Relaxed crystal structures

Ba2CoWO6 (Fm-3m), relaxed in r2SCAN:
{"group": "Fm-3m", "cell": {"a": 8.103}, "sites": [["Ba", "8c", 0.25, 0.25, 0.25], ["Co", "4a", 0, 0, 0], ["W", "4b", 0.5, 0.5, 0.5], ["O", "24e", 0.2617, 0, 0]]}

Ba2CoWO6 (Fm-3m), relaxed in r2SCAN+U:
{"group": "Fm-3m", "cell": {"a": 8.126}, "sites": [["Ba", "8c", 0.25, 0.25, 0.25], ["Co", "4a", 0, 0, 0], ["W", "4b", 0.5, 0.5, 0.5], ["O", "24e", 0.2627, 0, 0]]}

RbW2O6 (R3m), relaxed in r2SCAN:
{"group": "R3m", "cell": {"a": 7.26, "c": 18.019}, "sites": [["Rb", "3a", 0, 0, 0], ["Rb", "3a", 0, 0, 0.2455], ["W", "3a", 0, 0, 0.6118], ["W", "9b", 0.1637, 0.8363, 0.4406], ["O", "9b", 0.1217, 0.8783, 0.5379], ["O", "9b", 0.1229, 0.8771, 0.7848], ["O", "9b", 0.2061, 0.7939, 0.0792], ["O", "9b", 0.2065, 0.7935, 0.329]]}

NaLiW4O12 (Amm2), relaxed in r2SCAN:
{"group": "Amm2", "cell": {"a": 7.682, "b": 7.614, "c": 7.584}, "sites": [["Na", "2a", 0, 0, -0.0091], ["Li", "2b", 0.5, 0, 0.3534], ["W", "8f", 0.2495, 0.2476, 0.7355], ["O", "4c", 0.2493, 0, 0.2703], ["O", "4c", 0.2564, 0, 0.7043], ["O", "4d", 0, 0.2443, 0.7358], ["O", "4e", 0.5, 0.2402, 0.2415], ["O", "8f", 0.2465, 0.2157, 0.987]]}

Mn2FeWO6 (R3), relaxed in r2SCAN:
{"group": "R3", "cell": {"a": 5.259, "c": 13.788}, "sites": [["Mn", "3a", 0, 0, 0], ["Mn", "3a", 0, 0, 0.4971], ["Fe", "3a", 0, 0, 0.7199], ["W", "3a", 0, 0, 0.2135], ["O", "9b", 0.0062, 0.377, 0.949], ["O", "9b", 0.054, 0.6895, 0.787]]}

CrWO4 (Cmmm), relaxed in r2SCAN:
{"group": "Cmmm", "cell": {"a": 6.491, "b": 6.732, "c": 2.878}, "sites": [["Cr", "2a", 0, 0, 0], ["W", "2c", 0.5, 0, 0.5], ["O", "4h", 0.2065, 0, 0.5], ["O", "4i", 0, 0.2929, 0]]}

WO2 (P42/mnm), relaxed in r2SCAN:
{"group": "P4_2/mnm", "cell": {"a": 4.965, "c": 2.676}, "sites": [["W", "2a", 0, 0, 0], ["O", "4f", 0.2798, 0.2798, 0]]}

K2Na2NbW3O12 (Pmm2), relaxed in r2SCAN:
{"group": "Pmm2", "cell": {"a": 3.915, "b": 7.84, "c": 7.836}, "sites": [["K", "2g", 0, 0.25, 0], ["Na", "2g", 0, 0.2467, 0.4972], ["Nb", "1c", 0.5, 0, 0.2524], ["W", "1c", 0.5, 0, 0.7478], ["W", "1d", 0.5, 0.5, 0.2525], ["W", "1d", 0.5, 0.5, 0.7471], ["O", "1a", 0, 0, 0.2561], ["O", "1a", 0, 0, 0.7453], ["O", "1b", 0, 0.5, 0.2546], ["O", "1b", 0, 0.5, 0.7451], ["O", "1c", 0.5, 0, 0.5045], ["O", "1c", 0.5, 0, 0.9945], ["O", "1d", 0.5, 0.5, -0.0005], ["O", "1d", 0.5, 0.5, 0.5004], ["O", "2h", 0.5, 0.2504, 0.7451], ["O", "2h", 0.5, 0.255, 0.2552]]}
